Relaxed structures from a DFT study of interstitial H in amorphous In-Ga-Zn oxide (In:Ga:Zn = 4:2:3)

They can include metastable forms and reference structures, such as a clean host or a free molecule. Learned potentials proposed many of the starting structures, and made any amorphous part.

A periodic cell (Ga16HIn32O96Zn24, charge +1), relaxed in r2SCAN:
169
Lattice="12.9624 0 0 0 12.9624 0 0 0 12.9624" pbc="T T T"
Ga 0.814 9.062 0.029
In 1.095 5.622 0.284
O 2.364 10.049 0.284
Zn 4.626 4.243 0.522
Zn 1.543 11.83 0.647
Zn 2.647 1.66 0.666
O 9.541 12.273 0.67
Zn 4.938 11.788 0.813
O 12.639 11.983 0.781
O 9.736 5.164 0.909
Ga 9.61 1.099 1.012
In 6.296 1.706 1.016
O 12.868 4.09 1.184
O 7.614 7.557 1.152
O 12.425 9.015 1.237
O 3.101 12.723 1.212
O 4.047 7.38 1.322
In 9.785 7.367 1.321
Zn 5.899 6.697 1.449
In 7.441 9.628 1.391
In 11.015 10.76 1.388
O 11.253 1.687 1.494
O 6.28 3.678 1.496
O 1.06 1.802 1.759
Zn 3.474 9.223 1.756
O 5.245 10.097 1.846
Zn 11.187 4.765 2.014
O 9.55 9.403 2.108
O 5.558 0.116 2.219
O 8.206 1.273 2.228
O 1.152 6.372 2.166
O 3.764 4.407 2.411
In 12.64 0.286 2.563
O 11.192 6.764 2.72
In 3.078 6.4 2.934
Ga 0.364 3.201 2.968
In 0.071 7.957 3.004
Zn 7.317 12.65 3.023
O 2.202 8.757 3.155
O 7.525 10.758 3.216
O 11.148 11.93 3.181
In 3.384 12.733 3.229
Ga 6.245 4.173 3.251
O 6.074 6.002 3.256
O 11.753 4.043 3.715
Ga 3.405 3.231 3.8
O 1.302 12.155 3.834
Zn 8.622 1.952 4.039
O 7.84 3.745 4.032
Zn 9.06 9.745 4.045
O 12.9 1.707 4.139
O 1.699 3.873 4.102
In 5.671 10.228 4.067
O 3.241 1.453 4.363
Zn 11.21 5.836 4.449
O 12.598 9.488 4.394
Zn 1.764 10.233 4.378
O 3.83 11.115 4.424
O 5.135 3.311 4.518
Ga 6.629 7.121 4.582
O 8.227 8.05 4.627
O 5.206 8.276 4.585
O 7.362 0.543 4.824
O 2.933 6.32 4.983
O 12.906 6.687 5.015
In 11.742 11.33 5.069
Zn 11.532 2.565 5.21
In 1.286 0.644 5.512
In 5.72 1.626 5.587
O 9.682 2.284 5.612
In 1.249 5.203 5.64
O 9.688 10.834 5.582
O 9.896 5.608 5.784
In 3.586 8.041 5.949
O 6.372 10.955 5.919
Zn 8.025 11.95 5.947
In 8.205 4.287 5.954
O 12.312 0.041 6.171
O 6.963 6.144 6.173
O 1.857 9.268 6.19
In 12.897 8.372 6.269
Zn 4.151 11.413 6.406
O 12.556 3.778 6.541
In 8.912 7.361 6.529
O 4.823 0.318 6.873
O 2.337 12.16 6.874
O 1.942 1.937 7.02
O 6.949 2.709 6.979
O 12.358 10.326 7.007
O 10.879 7.926 7.052
Zn 10.971 4.622 7.239
O 4.346 9.6 7.196
In 8.99 1.869 7.649
O 1.871 4.789 7.581
O 4.355 6.79 7.557
O 8.339 9.241 7.557
Zn 6.372 9.878 7.555
In 10.34 9.958 7.571
Ga 0.901 3.206 7.819
O 9.196 3.978 7.769
O 7.998 12.879 7.833
Zn 3.202 0.778 7.93
In 1.247 10.769 7.942
Ga 6.287 6.461 7.967
Zn 11.806 12.911 8.028
O 0.281 7.683 8.314
Zn 6.014 12.874 8.395
O 10.775 1.503 8.531
O 8.217 6.586 8.498
O 5.775 4.807 8.732
In 3.585 5.189 8.711
O 10.481 11.617 8.73
Ga 6.434 3.09 8.785
Ga 11.489 7.314 8.847
O 6.174 8.162 8.823
O 11.025 5.517 8.97
In 4.102 8.575 9.035
O 5.789 11.109 9.075
O 5.561 1.581 9.305
Ga 8.826 12.035 9.273
O 0.228 12.195 9.261
O 0.36 2.647 9.45
Zn 8.991 5.007 9.411
O 2.241 9.672 9.499
In 8.286 8.473 9.572
O 10.409 8.717 9.571
O 8.046 2.654 9.681
O 3.148 0.353 9.807
O 3.362 3.522 9.888
Zn 11.43 2.234 10.103
O 3.133 6.875 10.05
In 1.141 7.777 10.233
In 1.211 0.894 10.335
O 8.244 10.569 10.29
Zn 11.989 5.15 10.642
O 12.121 7.151 10.76
H 6.273 7.919 10.839
O 8.961 0.033 10.855
In 6.16 10.487 11.036
In 4.627 1.105 11.112
Ga 8.07 1.62 11.177
Ga 2.236 3.862 11.225
O 0.81 5.024 11.249
O 4.441 9.124 11.154
In 2.994 10.802 11.189
O 8.555 5.134 11.27
O 7.075 8.21 11.3
In 12.349 11.706 11.305
O 12.175 0.889 11.389
Ga 11.106 8.733 11.376
O 12.931 9.552 11.378
O 11.188 3.597 11.559
O 1.481 12.132 11.66
O 4.691 11.91 11.843
O 6.574 1.057 12.036
O 1.613 2.279 12.014
O 10.644 10.593 11.975
Ga 8.96 11.476 12.028
In 3.857 7.011 12.119
Zn 7.594 6.514 12.224
O 1.677 7.538 12.35
O 9.802 7.907 12.323
Ga 9.566 4.115 12.396
O 3.035 4.962 12.589
O 5.66 5.961 12.581
O 8.963 2.343 12.662
O 7.31 10.904 12.765
O 4.346 2.217 12.943
In 12.576 2.342 12.926

A periodic cell (Ga16HIn32O96Zn24, charge +1), relaxed in HSE06:
169
Lattice="12.9624 0 0 0 12.9624 0 0 0 12.9624" pbc="T T T"
Ga 0.819 9.046 0.033
In 1.095 5.618 0.288
O 2.369 10.033 0.277
Zn 4.61 4.223 0.54
Zn 1.546 11.808 0.643
Zn 2.632 1.635 0.654
O 9.546 12.264 0.657
Zn 4.926 11.785 0.819
O 12.642 11.976 0.778
O 9.736 5.167 0.905
Ga 9.607 1.089 1.003
In 6.288 1.701 1.02
O 7.606 7.574 1.139
O 12.871 4.089 1.186
O 12.444 9.036 1.25
O 3.093 12.711 1.23
O 4.036 7.363 1.329
In 9.77 7.369 1.315
In 7.443 9.636 1.388
In 11.017 10.759 1.382
O 11.253 1.67 1.474
O 6.253 3.651 1.53
Zn 5.898 6.702 1.468
O 1.039 1.797 1.754
Zn 3.479 9.209 1.757
O 5.249 10.09 1.849
Zn 11.204 4.795 2
O 1.14 6.392 2.15
O 9.545 9.409 2.094
O 5.559 0.118 2.206
O 8.214 1.266 2.223
O 3.777 4.419 2.453
In 12.631 0.285 2.554
O 11.182 6.78 2.715
In 3.05 6.399 2.933
Ga 0.344 3.19 2.968
In 0.062 7.967 3.004
Zn 7.307 12.653 3.023
O 2.188 8.758 3.142
O 7.513 10.751 3.212
O 11.175 11.908 3.173
In 3.362 12.723 3.238
Ga 6.195 4.166 3.279
O 6.1 5.997 3.269
O 11.74 4.048 3.704
Ga 3.371 3.222 3.813
O 1.295 12.142 3.836
Zn 8.615 1.958 4.04
Zn 9.05 9.733 4.039
O 12.873 1.699 4.132
O 7.777 3.72 4.08
O 1.674 3.893 4.09
In 5.673 10.222 4.071
O 3.141 1.451 4.312
Zn 11.214 5.844 4.446
O 12.598 9.474 4.41
Zn 1.759 10.219 4.381
O 3.849 11.123 4.416
O 5.097 3.265 4.533
Ga 6.636 7.115 4.599
O 8.233 8.04 4.645
O 5.223 8.279 4.609
O 7.369 0.541 4.824
O 2.924 6.341 4.975
O 12.908 6.688 5.027
In 11.746 11.313 5.062
Zn 11.525 2.6 5.203
In 1.268 0.633 5.497
In 5.777 1.642 5.618
O 9.676 2.301 5.621
In 1.254 5.213 5.635
O 9.701 10.824 5.572
O 9.894 5.615 5.784
O 6.376 10.952 5.915
In 8.221 4.292 5.964
In 3.596 8.041 5.958
Zn 8.031 11.947 5.955
O 6.971 6.143 6.185
O 1.869 9.252 6.186
O 12.327 12.96 6.168
In 12.914 8.369 6.277
Zn 4.151 11.415 6.403
O 12.553 3.793 6.547
In 8.92 7.361 6.538
O 4.826 0.341 6.859
O 2.337 12.152 6.88
O 1.918 1.923 6.996
O 6.962 2.723 7.002
O 12.374 10.307 7.019
O 10.885 7.926 7.054
O 4.345 9.598 7.208
Zn 10.972 4.643 7.25
O 1.894 4.772 7.552
O 4.352 6.794 7.563
O 8.352 9.238 7.553
Zn 6.372 9.886 7.558
In 10.35 9.949 7.553
In 9 1.885 7.662
Ga 0.906 3.203 7.802
O 9.2 3.986 7.776
O 8.001 12.9 7.83
Zn 3.193 0.785 7.911
Ga 6.29 6.462 7.971
In 1.244 10.784 7.952
Zn 11.799 12.904 8.027
O 0.294 7.678 8.313
Zn 6.016 12.895 8.387
O 10.767 1.494 8.543
O 8.219 6.602 8.496
O 5.773 4.813 8.734
In 3.579 5.209 8.708
O 10.453 11.614 8.68
Ga 6.438 3.1 8.803
Ga 11.504 7.326 8.848
O 6.173 8.161 8.819
O 11.028 5.536 8.979
In 4.109 8.581 9.038
O 5.812 11.128 9.078
O 5.573 1.591 9.326
Ga 8.819 12.033 9.261
O 0.222 12.193 9.276
O 0.376 2.635 9.432
Zn 9 5.033 9.414
O 2.247 9.683 9.5
In 8.302 8.487 9.556
O 10.417 8.717 9.571
O 8.045 2.654 9.688
O 3.146 0.414 9.803
O 3.353 3.574 9.891
Zn 11.457 2.229 10.104
O 3.135 6.893 10.056
In 1.151 7.804 10.226
In 1.214 0.893 10.338
O 8.246 10.567 10.278
Zn 11.987 5.168 10.655
O 12.149 7.17 10.747
O 8.937 0.024 10.846
H 6.302 7.921 10.765
In 6.167 10.493 11.024
In 4.636 1.093 11.116
O 4.458 9.134 11.139
Ga 8.067 1.617 11.178
Ga 2.228 3.86 11.231
In 3.003 10.777 11.208
O 0.798 5.007 11.279
O 8.553 5.127 11.276
O 7.09 8.18 11.26
In 12.376 11.712 11.329
O 12.197 0.889 11.398
Ga 11.125 8.747 11.369
O 12.945 9.558 11.391
O 11.187 3.602 11.56
O 1.506 12.123 11.654
O 4.691 11.904 11.838
O 6.573 1.073 12.047
O 1.603 2.28 12.013
O 10.662 10.611 11.95
Ga 8.97 11.469 12.015
In 3.846 6.987 12.126
Zn 7.544 6.488 12.207
O 1.679 7.53 12.342
O 9.859 7.916 12.34
Ga 9.566 4.112 12.398
O 3.022 4.956 12.605
O 5.636 5.951 12.601
O 8.971 2.337 12.654
O 7.327 10.874 12.743
O 4.337 2.201 12.937
In 12.575 2.347 12.928

A periodic cell (Ga16HIn32O96Zn24, charge +1), relaxed in r2SCAN:
169
Lattice="12.9624 0 0 0 12.9624 0 0 0 12.9624" pbc="T T T"
Ga 0.794 9.046 0.012
In 1.15 5.631 0.257
O 2.331 10.046 0.287
Zn 4.643 4.26 0.528
Zn 2.671 1.649 0.639
Zn 1.545 11.839 0.625
O 9.569 12.307 0.631
Zn 4.984 11.782 0.777
O 12.642 11.998 0.771
Ga 9.611 1.118 1.004
In 6.288 1.703 1.029
O 9.787 5.186 0.962
O 12.916 4.088 1.154
O 7.614 7.622 1.236
O 12.414 9.012 1.232
O 3.114 12.72 1.189
O 4.048 7.386 1.298
In 9.787 7.396 1.381
In 7.452 9.695 1.367
In 11.015 10.78 1.361
O 11.258 1.71 1.479
O 6.289 3.676 1.504
Zn 5.899 6.708 1.452
O 1.081 1.792 1.736
Zn 3.466 9.23 1.727
O 5.237 10.101 1.842
Zn 11.295 4.83 2.017
O 9.557 9.437 2.112
O 5.553 0.106 2.218
O 8.194 1.256 2.213
O 1.144 6.37 2.151
O 3.758 4.43 2.389
In 12.646 0.284 2.551
O 11.198 6.784 2.763
Ga 0.424 3.193 2.944
In 3.075 6.431 2.918
In 0.082 7.97 3.003
Zn 7.302 12.649 3.038
O 6.113 6.013 3.245
O 2.209 8.755 3.151
O 7.519 10.761 3.234
O 11.156 11.932 3.176
In 3.41 12.74 3.207
Ga 6.301 4.193 3.251
O 11.837 4.068 3.711
Ga 3.478 3.267 3.804
O 1.333 12.177 3.823
Zn 8.609 1.948 3.99
O 7.9 3.766 4.021
In 5.649 10.215 4.048
O 12.949 1.697 4.117
O 1.748 3.827 4.114
Zn 9.051 9.74 4.051
O 3.448 1.464 4.366
O 12.602 9.495 4.395
Zn 1.772 10.239 4.378
O 3.823 11.119 4.42
Zn 11.201 5.836 4.478
O 5.189 3.405 4.557
Ga 6.636 7.135 4.577
O 5.197 8.264 4.58
O 8.24 8.046 4.65
O 7.334 0.558 4.834
O 2.922 6.319 4.964
O 12.904 6.684 5.019
In 11.711 11.316 5.074
Zn 11.581 2.582 5.153
In 1.268 0.607 5.518
O 9.757 2.178 5.487
In 5.637 1.607 5.552
In 1.247 5.189 5.612
O 9.672 10.823 5.602
O 9.88 5.593 5.805
O 6.349 10.933 5.914
Zn 7.998 11.919 5.926
In 8.15 4.306 5.961
In 3.568 8.031 5.95
O 12.291 0.036 6.168
O 6.956 6.141 6.166
O 1.833 9.261 6.184
In 12.876 8.364 6.276
Zn 4.153 11.403 6.404
O 12.545 3.758 6.524
In 8.898 7.354 6.565
O 4.834 0.303 6.916
O 2.327 12.148 6.861
O 1.95 1.93 6.98
O 6.949 2.665 6.969
O 12.334 10.316 7.014
O 10.864 7.911 7.07
Zn 10.971 4.601 7.226
O 4.308 9.589 7.186
In 9.015 1.765 7.404
O 4.332 6.767 7.53
Zn 6.353 9.847 7.54
O 1.844 4.774 7.559
O 8.34 9.219 7.584
In 10.324 9.944 7.626
O 9.222 3.842 7.7
Ga 0.896 3.184 7.795
O 8.021 12.851 7.804
Zn 3.185 0.757 7.913
In 1.247 10.744 7.927
Ga 6.256 6.436 7.956
Zn 11.813 12.896 8.029
O 0.249 7.643 8.308
Zn 6.026 12.773 8.412
O 8.193 6.511 8.529
O 10.622 1.381 8.581
O 5.737 4.77 8.684
In 3.556 5.184 8.684
O 6.169 8.146 8.732
Ga 6.442 3.071 8.772
O 10.549 11.584 8.804
Ga 11.456 7.289 8.863
O 10.966 5.475 8.984
In 4.124 8.575 9.047
O 5.732 11.018 9.092
O 0.253 12.2 9.241
Zn 8.992 4.91 9.337
Ga 8.918 12.158 9.287
O 5.782 1.488 9.389
O 0.284 2.585 9.386
O 2.222 9.653 9.483
In 8.199 8.472 9.601
O 10.354 8.675 9.594
O 3.172 0.406 9.794
O 3.341 3.492 9.829
O 7.94 3.059 9.932
O 3.128 6.858 10.023
Zn 11.375 2.18 10.089
In 1.141 7.771 10.212
In 1.219 0.891 10.323
O 8.261 10.733 10.289
Zn 12.015 5.131 10.628
O 12.117 7.125 10.746
O 9.017 0.187 10.854
In 4.676 1.039 11.117
In 6.184 10.373 11.056
Ga 8.036 1.71 11.18
Ga 2.286 3.85 11.218
O 0.824 4.973 11.242
O 4.356 9.095 11.177
In 2.984 10.773 11.191
H 7.641 4.659 11.251
O 7.138 8.481 11.333
In 12.331 11.685 11.268
O 12.175 0.886 11.38
O 8.432 5.205 11.408
Ga 11.065 8.713 11.384
O 12.896 9.536 11.367
O 11.131 3.612 11.529
O 1.472 12.116 11.632
O 4.691 11.876 11.816
O 1.626 2.271 11.992
O 10.611 10.579 11.986
Ga 8.925 11.54 11.993
O 6.604 1.036 12.072
In 3.932 7.054 12.066
Zn 7.555 6.904 12.251
O 1.679 7.538 12.324
O 9.834 7.783 12.349
Ga 9.609 4.119 12.5
O 3.085 4.976 12.546
O 5.719 5.989 12.577
O 8.917 2.406 12.71
O 7.271 11.035 12.806
O 4.364 2.225 12.92
In 12.599 2.333 12.911

A periodic cell (Ga16HIn32O96Zn24, charge +1), relaxed in HSE06:
169
Lattice="12.9624 0 0 0 12.9624 0 0 0 12.9624" pbc="T T T"
Ga 0.794 9.032 0.014
In 1.151 5.624 0.261
O 2.332 10.032 0.275
Zn 4.625 4.259 0.549
Zn 2.664 1.624 0.631
Zn 1.555 11.821 0.626
O 9.572 12.302 0.619
Zn 4.976 11.775 0.778
O 12.651 11.994 0.775
Ga 9.609 1.113 0.995
In 6.279 1.702 1.032
O 9.807 5.186 0.962
O 12.935 4.08 1.166
O 7.608 7.641 1.2
O 12.431 9.039 1.245
O 3.107 12.709 1.222
O 4.029 7.39 1.301
In 9.773 7.395 1.367
In 7.459 9.704 1.366
In 11.014 10.783 1.353
O 11.262 1.692 1.463
O 6.254 3.651 1.549
Zn 5.885 6.738 1.468
O 1.076 1.783 1.746
Zn 3.468 9.235 1.726
O 5.243 10.093 1.848
Zn 11.327 4.855 2.013
O 1.118 6.4 2.133
O 9.554 9.441 2.101
O 5.565 0.098 2.185
O 8.204 1.253 2.208
O 3.758 4.49 2.409
In 12.641 0.287 2.548
O 11.181 6.801 2.763
In 3.033 6.466 2.913
Ga 0.436 3.176 2.957
In 0.059 7.986 3.002
Zn 7.291 12.653 3.031
O 2.192 8.763 3.138
O 6.184 6.032 3.238
O 7.504 10.756 3.23
O 11.192 11.91 3.17
In 3.41 12.758 3.229
Ga 6.322 4.215 3.276
O 11.855 4.074 3.708
Ga 3.52 3.322 3.82
O 1.355 12.197 3.847
Zn 8.597 1.944 3.998
Zn 9.033 9.727 4.046
O 12.94 1.681 4.126
O 1.765 3.808 4.122
O 7.91 3.764 4.05
In 5.646 10.211 4.05
O 3.617 1.506 4.301
O 12.605 9.487 4.411
Zn 1.777 10.232 4.388
O 3.837 11.132 4.414
Zn 11.196 5.842 4.478
O 5.207 3.497 4.614
Ga 6.642 7.141 4.594
O 5.203 8.268 4.598
O 8.245 8.04 4.673
O 7.302 0.567 4.823
O 2.901 6.345 4.95
O 12.901 6.677 5.031
Zn 11.572 2.608 5.139
In 11.683 11.285 5.073
In 5.621 1.635 5.535
O 9.768 2.135 5.488
In 1.196 0.554 5.553
In 1.251 5.188 5.595
O 9.663 10.813 5.593
O 9.868 5.587 5.807
O 6.346 10.92 5.911
Zn 7.98 11.929 5.926
In 8.131 4.312 5.981
In 3.573 8.029 5.961
O 6.955 6.141 6.175
O 1.84 9.246 6.182
O 12.255 12.942 6.178
In 12.891 8.354 6.28
Zn 4.147 11.402 6.406
O 12.539 3.762 6.527
In 8.905 7.344 6.572
O 4.827 0.319 6.902
O 1.926 1.901 6.941
O 2.308 12.129 6.882
O 6.949 2.665 6.975
O 12.341 10.288 7.026
O 10.868 7.903 7.068
Zn 10.964 4.609 7.23
O 4.298 9.585 7.202
In 9.025 1.763 7.393
O 1.866 4.744 7.519
O 4.319 6.77 7.534
Zn 6.348 9.848 7.547
O 8.35 9.201 7.582
In 10.325 9.927 7.613
O 9.215 3.833 7.696
Ga 0.901 3.171 7.769
O 8.018 12.867 7.795
Zn 3.179 0.759 7.899
In 1.229 10.739 7.949
Ga 6.249 6.432 7.957
Zn 11.79 12.887 8.051
O 0.26 7.638 8.304
Zn 6.023 12.792 8.396
O 8.187 6.508 8.523
O 10.603 1.38 8.599
O 5.721 4.769 8.668
In 3.542 5.196 8.674
O 6.165 8.139 8.721
Ga 6.437 3.075 8.773
O 10.508 11.575 8.752
Ga 11.467 7.291 8.858
O 10.967 5.483 8.985
In 4.129 8.569 9.05
O 5.756 11.031 9.096
Zn 8.999 4.917 9.328
O 0.237 12.19 9.264
Ga 8.901 12.155 9.276
O 5.792 1.493 9.405
O 0.301 2.555 9.358
O 2.225 9.659 9.49
In 8.212 8.466 9.583
O 10.361 8.668 9.589
O 3.17 0.463 9.792
O 3.321 3.535 9.826
O 7.911 3.092 9.96
O 3.118 6.868 10.021
Zn 11.399 2.174 10.091
In 1.145 7.789 10.203
In 1.222 0.887 10.33
O 8.268 10.728 10.284
Zn 12.007 5.149 10.641
O 12.14 7.139 10.725
O 8.983 0.185 10.84
In 6.199 10.358 11.043
In 4.687 1.027 11.121
Ga 8.027 1.717 11.18
Ga 2.276 3.849 11.225
H 7.691 4.605 11.209
O 4.364 9.085 11.168
In 2.995 10.75 11.205
O 0.805 4.95 11.274
O 7.155 8.465 11.297
In 12.36 11.695 11.306
O 12.198 0.889 11.393
O 8.431 5.197 11.421
Ga 11.082 8.731 11.371
O 12.905 9.541 11.377
O 11.133 3.616 11.533
O 1.499 12.109 11.63
O 4.693 11.862 11.809
O 1.619 2.27 11.995
O 10.632 10.603 11.965
Ga 8.933 11.538 11.978
O 6.6 1.057 12.082
In 3.905 7.047 12.069
Zn 7.479 6.877 12.23
O 1.672 7.529 12.317
O 9.899 7.798 12.363
Ga 9.615 4.119 12.505
O 3.07 4.975 12.553
O 5.678 5.996 12.596
O 8.928 2.404 12.702
O 7.287 11.003 12.785
O 4.357 2.214 12.914
In 12.603 2.34 12.918

A periodic cell (Ga16HIn32O96Zn24, charge +1), relaxed in r2SCAN:
169
Lattice="12.9624 0 0 0 12.9624 0 0 0 12.9624" pbc="T T T"
Ga 0.822 9.079 0.012
O 4.422 2.279 0.05
In 1.054 5.657 0.26
O 2.361 10.073 0.289
Zn 4.644 4.271 0.432
Zn 1.543 11.859 0.612
O 9.545 12.293 0.648
Zn 2.671 1.677 0.658
Zn 4.984 11.763 0.771
O 12.636 12.006 0.754
Ga 9.61 1.113 0.99
In 6.318 1.64 1.003
O 9.555 5.062 0.995
O 12.815 4.114 1.147
O 7.601 7.593 1.173
O 12.465 9.039 1.247
O 3.117 12.752 1.165
In 9.729 7.336 1.337
O 4.055 7.379 1.311
H 7.439 3.98 1.438
Zn 5.912 6.75 1.445
In 7.463 9.655 1.35
In 11.021 10.756 1.358
O 11.248 1.709 1.472
O 6.511 3.695 1.544
O 1.048 1.829 1.716
Zn 3.471 9.236 1.734
O 5.237 10.099 1.841
Zn 11.118 4.727 1.981
O 9.559 9.403 2.095
O 5.56 0.106 2.219
O 8.19 1.276 2.211
O 1.188 6.336 2.167
In 12.631 0.289 2.538
O 4.097 4.302 2.506
O 11.195 6.724 2.673
Ga 0.332 3.211 2.919
In 3.101 6.456 2.941
In 0.07 7.931 2.979
Zn 7.322 12.637 3.036
O 2.223 8.716 3.146
O 7.526 10.752 3.205
O 11.144 11.928 3.157
In 3.368 12.681 3.186
O 6.099 6.043 3.252
Ga 5.959 4.224 3.381
O 11.729 4.032 3.686
O 1.285 12.119 3.79
Ga 3.359 3.161 3.855
Zn 8.558 1.972 4.026
O 1.712 3.945 3.97
Zn 9.066 9.748 4.03
O 12.909 1.72 4.107
O 7.602 3.686 4.072
In 5.674 10.222 4.057
O 3.141 1.393 4.313
Zn 11.208 5.829 4.42
O 12.59 9.468 4.368
Zn 1.748 10.205 4.354
O 3.828 11.101 4.413
Ga 6.639 7.15 4.593
O 8.235 8.068 4.642
O 5.194 8.277 4.583
O 4.994 3.296 4.736
O 7.363 0.525 4.832
O 2.962 6.295 4.972
O 12.91 6.676 4.983
In 11.727 11.313 5.046
Zn 11.52 2.556 5.176
In 1.272 0.613 5.477
O 9.655 2.331 5.562
In 1.254 5.193 5.606
O 9.686 10.825 5.582
In 5.763 1.603 5.664
O 9.881 5.619 5.744
In 8.197 4.298 5.926
O 6.372 10.937 5.919
In 3.582 8.034 5.962
Zn 8.03 11.922 5.968
O 12.287 0.048 6.125
O 6.956 6.143 6.16
In 12.882 8.366 6.245
O 1.845 9.253 6.157
Zn 4.143 11.396 6.398
O 12.557 3.782 6.499
In 8.909 7.373 6.549
O 2.321 12.151 6.848
O 4.828 0.282 6.908
O 1.928 1.925 6.981
O 6.975 2.703 7.008
O 10.882 7.926 7.043
O 12.352 10.329 6.985
Zn 10.971 4.636 7.205
O 4.316 9.598 7.197
O 1.879 4.765 7.544
O 4.345 6.774 7.547
In 8.993 1.882 7.625
O 8.357 9.249 7.591
Zn 6.369 9.863 7.555
In 10.344 9.957 7.605
O 9.205 3.988 7.736
Ga 0.889 3.195 7.785
O 7.996 12.886 7.835
Zn 3.179 0.762 7.903
In 1.247 10.75 7.921
Ga 6.287 6.454 7.958
Zn 11.819 12.918 7.994
O 0.289 7.695 8.279
O 10.79 1.524 8.482
O 8.212 6.578 8.485
Zn 6.001 12.799 8.45
O 5.772 4.797 8.724
In 3.582 5.179 8.693
O 6.178 8.169 8.744
O 10.509 11.64 8.733
Ga 6.441 3.088 8.802
Ga 11.498 7.32 8.835
O 11.027 5.52 8.941
In 4.137 8.568 9.053
O 5.759 11.033 9.121
O 0.237 12.204 9.232
O 5.614 1.552 9.326
Ga 8.858 12.082 9.279
O 0.362 2.649 9.426
Zn 8.986 5.006 9.392
O 2.248 9.674 9.477
In 8.242 8.462 9.616
O 10.404 8.707 9.578
O 8.069 2.704 9.689
O 3.157 0.377 9.791
O 3.386 3.537 9.91
O 3.125 6.855 10.036
Zn 11.424 2.242 10.075
In 1.162 7.807 10.197
In 1.215 0.896 10.315
O 8.271 10.652 10.302
Zn 11.981 5.157 10.612
O 12.169 7.15 10.713
O 9.029 0.101 10.854
In 4.646 1.067 11.109
In 6.195 10.296 11.066
Ga 8.082 1.645 11.165
Ga 2.238 3.869 11.229
O 4.353 9.085 11.195
In 3.005 10.807 11.173
O 0.778 4.972 11.264
O 8.511 5.179 11.25
In 12.334 11.711 11.277
O 12.181 0.909 11.364
O 7.156 8.368 11.351
Ga 11.126 8.723 11.37
O 12.934 9.566 11.364
O 11.143 3.615 11.536
O 1.475 12.127 11.626
O 4.706 11.892 11.816
O 6.582 1.063 12.017
O 1.653 2.263 12.003
Zn 7.458 6.628 12.037
O 10.635 10.585 11.985
Ga 8.941 11.501 12.003
In 3.874 7.041 12.09
O 1.674 7.548 12.336
Ga 9.531 4.162 12.365
O 9.966 7.773 12.354
O 2.998 4.971 12.621
O 5.636 5.893 12.62
O 8.902 2.389 12.687
O 7.273 11 12.792
In 12.581 2.356 12.896
